Relaxed structures from a DFT study of interstitial O near the interface of amorphous Al2O3 on amorphous InGaZnO4

They can include metastable forms and reference structures, such as a clean host or a free molecule. Learned potentials proposed many of the starting structures, and made any amorphous part.

A periodic cell (Al104Ga40In40O317Zn40, charge -2), relaxed in HSE06:
541
Lattice="11 11 0 -11 11 0 0 0 25.6374" pbc="T T T"
O -3.409 9.449 0.214
O 7.572 9.45 0.21
O 0.283 9.89 0.21
O 0.273 20.913 0.19
Ga -2.697 3.761 0.308
Ga -2.685 14.761 0.286
In 2.578 3.942 0.445
In 2.577 14.945 0.478
O -5.294 7.182 0.637
Zn -4.086 11.217 0.614
O 5.699 7.172 0.655
Zn 6.929 11.213 0.686
Zn -7.446 11.559 0.665
Zn 3.551 11.552 0.692
In -7.426 7.518 1.043
In -1.574 9.05 1.041
Ga -5.324 16.272 1.045
In -1.583 20.083 1.015
O -2.067 5.351 1.088
In -0.077 6.121 1.125
In 3.553 7.487 1.093
O 1.375 7.691 1.105
O -5.181 14.195 1.141
O -2.011 16.322 1.087
Ga 5.677 16.296 1.079
In -0.038 17.14 1.126
O 1.395 18.721 1.077
O 3.827 5.375 1.246
O 5.832 14.206 1.184
O 3.826 16.402 1.248
O -1.871 2.706 1.586
Zn 0.038 2.894 1.63
O -7.654 9.815 1.552
O 3.366 9.783 1.55
O -7.962 13.222 1.622
O 3.045 13.219 1.64
O -1.906 13.665 1.558
Zn 0.001 13.866 1.599
O 0.385 0.955 1.695
O 0.401 11.939 1.692
Zn 1.492 9.626 1.805
Zn -9.531 9.664 1.787
O 0.932 15.463 2.138
O 0.914 4.523 2.189
O -5.192 11.269 2.274
O 5.794 11.262 2.334
O 8.789 10.567 2.434
O -1.268 7.509 2.526
O -2.142 10.511 2.472
Ga -5.17 13.088 2.546
O -1.311 18.544 2.467
Ga 5.827 13.089 2.587
O -4.614 16.482 2.814
O -4.642 5.542 2.865
Zn -2.558 5.824 2.973
O -6.724 7.709 3.043
Ga 10.35 11.288 3.05
Zn -2.489 16.778 2.969
O 4.266 7.683 3.083
Ga -0.57 11.234 3.067
In -6.732 9.88 3.441
In 4.295 9.858 3.438
Ga -8.153 13.035 3.426
Ga 2.834 13.029 3.445
O 0.421 20.741 3.448
Zn -2.136 2.869 3.49
O 0.503 9.712 3.505
Zn -2.121 13.804 3.472
O 1.104 17.736 3.607
O 1.252 6.799 3.778
O -3.796 12.994 3.756
O 7.219 13.004 3.772
Ga 1.445 4.939 3.942
Ga -0.149 7.962 3.937
O -6.38 13.629 3.864
O 4.606 13.631 3.885
Ga 1.383 15.896 3.903
Ga -0.213 18.983 3.887
O 2.903 11.325 4.048
Zn -5.956 15.633 4.018
Zn 5.019 15.625 4.02
In 6.083 7.256 4.105
In -3.615 10.877 4.078
O -8.103 11.349 4.085
In 7.359 10.905 4.161
O -1.592 15.47 4.237
O 1.654 3.043 4.338
O -1.698 4.548 4.261
In -5.02 7.306 4.258
O -4.962 9.357 4.34
Zn 2.895 18.122 4.27
O -0.845 1.485 4.427
O 6.054 9.309 4.394
O -0.831 12.435 4.404
O 1.639 14.04 4.372
O 3.23 16.192 4.525
O 3.272 5.151 4.585
Zn 3.047 7.131 4.558
O -3.039 17.785 4.832
O -3.141 6.858 4.965
Zn -9.399 10.199 5.017
O -8.035 8.846 5.107
Zn 1.727 10.152 5.083
O 3.19 8.911 5.28
O 8.804 10.121 5.446
O -2.265 10.1 5.48
Ga -5.342 13.357 5.516
O -4.767 15.113 5.514
Zn 0.106 3.087 5.618
Ga 5.574 13.338 5.588
Zn -0.058 14.171 5.593
O 6.151 15.119 5.564
O -0.407 8.127 5.709
O -0.387 19.139 5.667
O 0.885 4.966 5.849
O 0.85 16.032 5.799
O 5.103 6.753 5.946
O -4.527 11.795 5.866
O 6.444 11.8 5.921
In -2.713 15.855 5.946
In -2.761 4.95 5.967
O -5.969 6.882 6.115
In 2.683 15.058 6.335
In 2.769 4.061 6.397
In -1.253 11.638 6.38
In 9.795 11.66 6.409
In -2.402 19.213 6.387
In -2.389 8.237 6.49
O 3.943 13.325 6.533
O -6.902 13.335 6.589
Zn 0.228 6.553 6.723
O -10.182 10.784 6.709
O 0.833 10.78 6.719
O -1.68 13.731 6.657
Zn 0.258 17.617 6.703
In 4.681 8.598 6.778
O -1.316 2.8 6.929
In -7.157 8.346 6.933
Zn -8.316 11.975 7.134
O 1.179 13.677 7.117
O 1.44 2.564 7.18
Zn 2.486 12.059 7.199
O -1.662 6.346 7.323
O -6.888 10.443 7.294
O -1.64 17.327 7.273
Zn -5.412 5.442 7.381
O 6.791 8.734 7.37
Zn -5.347 16.441 7.374
O 4.31 10.578 7.463
O 1.714 18.761 7.603
O 1.54 7.654 7.667
In -4.624 10.852 7.66
O -3.624 4.542 7.813
O -3.942 8.855 7.792
O -3.593 15.504 7.819
Ga 0.804 9.315 7.91
In 6.483 10.923 7.852
O 3.928 15.547 7.927
Ga 0.781 20.366 7.927
O 4.014 4.527 7.982
O 8.5 11.658 8.004
O -2.514 11.488 8.089
In -2.898 13.604 8.441
In 8.038 13.675 8.505
Ga 4.316 13.785 8.511
O -4.91 12.913 8.616
O 6.011 12.981 8.562
Ga -6.582 13.751 8.552
O -0.89 20.056 8.618
O -0.875 9.141 8.706
In 0.201 3.035 8.81
O 4.365 8.334 8.931
Zn -2.444 5.61 8.995
O -6.837 8.402 9.032
O 2.917 12.659 9.026
In 0.421 14.058 8.999
Zn -2.372 16.542 8.969
O -7.705 12.234 9.139
Ga 3.831 10.096 9.213
Ga -7.152 10.307 9.182
O -5.121 6.193 9.272
O 5.964 6.151 9.276
O 1.976 9.827 9.298
O -9.059 9.853 9.348
Zn 2.332 7.451 9.391
O -1.491 14.778 9.541
O -1.56 3.897 9.598
In 6.484 8.135 9.629
In -4.721 8.206 9.638
Zn 2.265 18.646 9.576
O -0.219 1.153 9.661
O 7.264 9.996 9.685
O -0.007 12.151 9.664
O -5.315 10.435 9.762
In -1.6 10.933 9.923
O 1.666 3.921 9.976
In 9.093 10.905 9.96
O 1.786 15.064 10.082
O -2.668 7.122 10.234
Ga -0.983 7.953 10.182
Zn -9.494 11.542 10.171
Zn 1.734 11.511 10.209
O -2.564 18.016 10.242
Ga -0.964 18.983 10.173
O 4.858 10.99 10.333
Ga 4.758 5.336 10.385
O 0.493 6.948 10.43
O -6.467 14.472 10.358
O 4.594 14.493 10.358
Ga 4.733 16.349 10.407
O 0.544 17.995 10.425
Zn -4.849 12.276 10.541
O 7.948 12.698 10.548
O -2.898 12.504 10.559
O 3.254 6.469 10.725
Zn 5.96 12.57 10.652
O 3.255 17.492 10.79
Ga 2.86 3.038 11.14
Ga 2.946 14.037 11.192
O -1.227 9.425 11.341
O -1.11 20.44 11.34
In -1.798 2.89 11.648
In 1.237 5.38 11.595
In 1.29 16.426 11.649
O -8.87 12.454 11.717
In -1.799 13.854 11.679
O 2.177 12.48 11.767
O -5.11 8.55 11.943
O 3.247 9.339 11.908
O -7.632 9.393 11.91
O -5.515 5.984 12.05
O 5.465 5.967 12.033
Zn -3.423 6.3 11.971
Ga -6.761 7.584 12.001
Ga 4.185 7.599 11.984
O 5.812 8.545 11.967
Zn -3.442 17.294 11.997
O -0.048 3.748 12.171
Zn 4.867 10.527 12.235
O -5.731 12.255 12.236
O -0.065 14.783 12.153
O -2.847 4.547 12.426
Zn -6.018 10.378 12.437
O 5.149 12.511 12.435
O -2.867 15.517 12.394
O 2.857 4.287 12.469
O 2.895 15.285 12.524
O -0.89 1.232 12.877
O -0.845 12.213 12.857
Ga 0.949 1.314 13.116
Ga -1.213 8.946 13.12
Ga 0.986 12.32 13.136
Ga -1.216 19.949 13.101
O -2.711 7.782 13.203
O -2.751 18.818 13.194
Zn 4.342 4.973 13.426
Ga -8.741 9.12 13.371
Ga 2.228 9.097 13.393
Zn 4.333 16.016 13.449
O 3.274 7.306 13.541
O 0.507 8.256 13.511
O 3.294 18.33 13.536
O 0.545 19.264 13.48
O 0.635 5.595 13.704
Ga 6.61 8.531 13.704
Ga -5.072 13.08 13.705
O 0.652 16.592 13.714
Ga -4.318 8.456 13.764
O -3.225 13.214 13.83
Al 0.036 3.99 13.918
Ga 5.906 13.214 13.867
O 7.75 13.289 13.934
Al 0 14.998 13.905
O -9.485 10.777 13.951
O 1.489 10.772 13.975
O -5.134 14.883 14.019
Al -3.134 4.121 14.106
O -4.757 10.206 14.078
O 6.209 10.271 14.066
Al -3.236 15.074 14.062
O 5.904 15.065 14.216
O 1.056 2.639 14.365
O 1.038 13.663 14.368
O -1.523 9.952 14.601
O 9.497 9.956 14.593
Al 0.625 6.952 14.734
Al 0.655 17.974 14.71
In -1.706 12.081 14.809
In 9.269 12.087 14.828
O -1.514 14.875 14.844
O -1.459 3.87 14.873
O -3.516 16.59 15.04
O -3.422 5.613 15.079
O -7.911 9.222 15.124
O 3.052 9.211 15.146
O -5.256 7.596 15.19
O 5.74 7.635 15.218
Al 3.65 7.505 15.34
O 4.142 5.702 15.387
Al -7.321 7.504 15.351
O -5.679 12.462 15.383
O 4.132 16.702 15.408
O 5.324 12.511 15.502
O -0.809 18.232 15.629
Al -5.129 5.492 15.695
O -0.811 7.237 15.701
Al -9.062 10.44 15.689
Al 1.921 10.447 15.704
Al -4.809 10.939 15.68
Al 6.172 10.96 15.673
O 1.981 6.759 15.8
Al -5.152 16.692 15.818
O 1.992 17.779 15.795
O 3.087 3.409 15.884
O 3.07 14.41 15.92
Al -1.177 19.98 16.038
Al 1.413 2.54 16.133
Al -1.19 8.988 16.06
Al 1.391 13.544 16.14
Al -2.38 17.503 16.091
Al 2.506 5.058 16.157
Al -2.386 6.521 16.203
O -3.173 11.312 16.233
O 7.818 11.304 16.249
Al 2.492 16.066 16.156
O -8.752 12.007 16.326
O -0.452 1.881 16.449
O 0.729 4.269 16.429
O -2.83 8.294 16.397
O 8.195 8.266 16.388
O 0.434 9.685 16.42
O 2.227 12.011 16.352
O -0.473 12.892 16.419
Al -6.389 13.762 16.438
O 0.704 15.277 16.429
O 0.454 20.662 16.4
Al 4.565 13.762 16.543
Al -1.128 3.581 16.704
Al -1.151 14.586 16.682
O -5.472 9.752 16.786
O 5.519 9.779 16.801
O -5.237 15.103 16.783
Al -4.533 8.175 16.908
Al 6.5 8.24 16.91
O 5.741 15.076 16.873
O -2.921 13.793 17.233
O 8.091 13.802 17.247
O -2.079 16.134 17.208
O -2.041 5.117 17.261
O -4.264 6.358 17.334
O -7 7.683 17.309
O 3.977 7.684 17.311
O -4.325 17.406 17.347
Al -3.705 15.301 17.623
Al -3.699 4.312 17.656
O -8.278 10.16 17.702
O 2.711 10.164 17.727
Al -3.09 12.145 17.784
Al 7.894 12.153 17.795
O 2.616 5.226 17.921
Al -6.799 9.332 17.854
Al 4.19 9.33 17.858
O -6.69 12.917 17.942
O 2.597 16.233 17.919
O 4.245 12.922 18.029
O 1.55 2.533 18.125
Al 0.967 9.573 18.124
O 1.514 13.54 18.141
Al 0.974 20.571 18.11
Al -8.359 12.045 18.165
Al 2.597 12.036 18.207
Al 2.766 17.901 18.35
Al 2.756 6.898 18.354
Al 1.135 4.318 18.506
O -0.729 14.488 18.54
Al 1.114 15.332 18.499
O -0.692 3.477 18.552
O 1.376 7.939 18.583
O -0.804 9.081 18.617
O 1.386 18.942 18.58
O -0.803 20.082 18.602
Al -0.102 1.783 18.702
O -4.309 8.463 18.706
O 6.721 8.504 18.706
O -4.505 11.519 18.652
O 6.477 11.546 18.676
Al -0.117 12.804 18.744
O -1.671 11.811 18.772
O 9.327 11.804 18.764
O 0.112 5.744 18.885
O -10.139 11.184 18.868
O 0.852 11.193 18.884
O 0.087 16.753 18.858
Al -3.8 6.769 19.141
Al -3.805 17.795 19.13
Al -1.533 5.031 19.224
Al -1.554 16.044 19.217
O -2.064 6.822 19.335
Al -0.308 7.422 19.288
O -3.546 15.732 19.328
O -2.074 17.83 19.34
Al -0.312 18.428 19.279
O -3.539 4.723 19.364
Al -5.874 12.49 19.48
Al 5.097 12.487 19.532
O -6.449 9.354 19.637
O 4.55 9.35 19.645
Al -1.503 10.304 19.677
Al 9.483 10.299 19.669
Al -4.616 9.95 19.785
Al 6.377 9.968 19.797
O -7.644 11.864 19.895
O 3.468 6.771 19.972
O 3.302 11.847 19.962
O 3.476 17.764 19.965
O 1.851 4.26 20.31
O 5.954 6.386 20.341
O 1.839 15.274 20.31
O -5.046 6.376 20.354
O -5.007 13.792 20.449
O 0.441 1.89 20.493
O -3.003 10.145 20.496
O 7.99 10.17 20.511
O 0.432 12.897 20.519
O 5.974 13.789 20.485
Al -6.14 7.761 20.738
Al 4.857 7.762 20.748
Al -10.037 11.18 20.747
Al 0.983 11.184 20.762
Al -4.844 15.619 20.77
Al 6.151 15.614 20.793
O -8.945 9.744 20.852
O 2.039 9.717 20.863
O -5.412 11.343 20.886
O 5.571 11.337 20.91
O -1.235 15.708 20.944
O -1.235 4.7 20.956
Al 2.943 5.463 21.021
O 0.099 7.447 21.016
Al -7.252 10.442 20.953
Al 3.734 10.411 20.99
Al 2.941 16.468 21.026
O 0.108 18.455 21.002
O -0.568 10.383 21.121
O -0.573 21.368 21.11
Al 1.31 3.02 21.442
Al 1.315 14.033 21.45
O -4.791 8.773 21.453
O 6.212 8.771 21.459
O 4.373 4.562 21.608
O 4.363 15.563 21.628
Al 0.07 5.755 21.807
Al 1.655 8.144 21.775
Al -4.392 12.655 21.804
Al 6.595 12.652 21.834
Al 0.069 16.766 21.803
Al 1.664 19.157 21.764
O -7.369 8.276 21.997
O 3.634 8.286 22.013
O 1.847 6.276 22.146
Al -3.402 9.609 22.127
Al 7.591 9.618 22.137
O 1.843 17.286 22.146
O -2.734 13.34 22.239
O -3.822 4.846 22.312
O 8.255 13.339 22.257
O -3.818 15.848 22.293
Al -2.14 4.193 22.392
Al -2.131 15.199 22.383
O -8.309 13.446 22.472
O 2.684 13.459 22.497
O 0.465 3.983 22.626
O -9.997 11.432 22.558
O 1.019 11.418 22.572
O 0.456 14.995 22.624
O -7.134 10.932 22.749
O 3.868 10.931 22.78
Al -0.39 10.218 22.892
Al -6.853 14.354 22.881
Al 4.143 14.361 22.911
Al -0.397 21.227 22.886
O -1.946 9.058 22.99
O 9.051 9.07 22.995
O -3.995 11.097 22.998
O 6.994 11.099 23.02
O -1.201 5.919 23.094
O -5.389 13.385 23.105
O 5.606 13.386 23.139
O -1.213 16.93 23.079
O 0.752 8.815 23.276
Al -8.528 11.855 23.298
Al 2.478 11.864 23.318
O 0.757 19.834 23.258
O -5.966 6.449 23.588
O 5.037 6.448 23.587
Al -6.84 7.92 23.616
Al 4.149 7.912 23.637
Al -4.428 5.747 23.718
Al -1.717 7.444 23.749
Al -5.643 10.829 23.705
Al 5.354 10.829 23.747
Al -4.421 16.752 23.698
Al -1.72 18.451 23.748
Al -2.296 12.716 23.854
Al 8.693 12.723 23.875
O -1.688 3.541 24.194
O -3.413 7.144 24.182
O -5.617 9.126 24.23
O 5.368 9.12 24.248
O -1.011 11.518 24.177
O 9.987 11.535 24.179
O -1.684 14.539 24.182
O -3.417 18.149 24.186
Al 0.095 3.931 24.308
Al 0.104 14.925 24.309
O -6.937 14.468 24.646
O 4.058 14.464 24.677
O 2.842 19.061 24.738
O 2.834 8.024 24.766
Al 1.049 8.369 25.006
O 2.16 11.541 24.975
O -8.848 11.552 24.958
Al -5.284 13.631 24.995
Al 5.713 13.638 25.032
Al 1.05 19.391 24.986
O -4.32 4.598 25.105
O -4.301 15.601 25.086
O 0.989 5.131 25.204
O -0.742 7.647 25.219
Al -4.433 8.206 25.182
Al 6.553 8.197 25.193
O -5.808 11.804 25.189
O 5.205 11.804 25.234
O -3.501 12.946 25.151
O 7.506 12.957 25.189
O 0.999 16.129 25.196
O -0.731 18.659 25.205
O 0.589 2.579 25.317
O 0.577 13.559 25.303
Al 0.439 0.75 25.475
Al 0.444 11.728 25.478
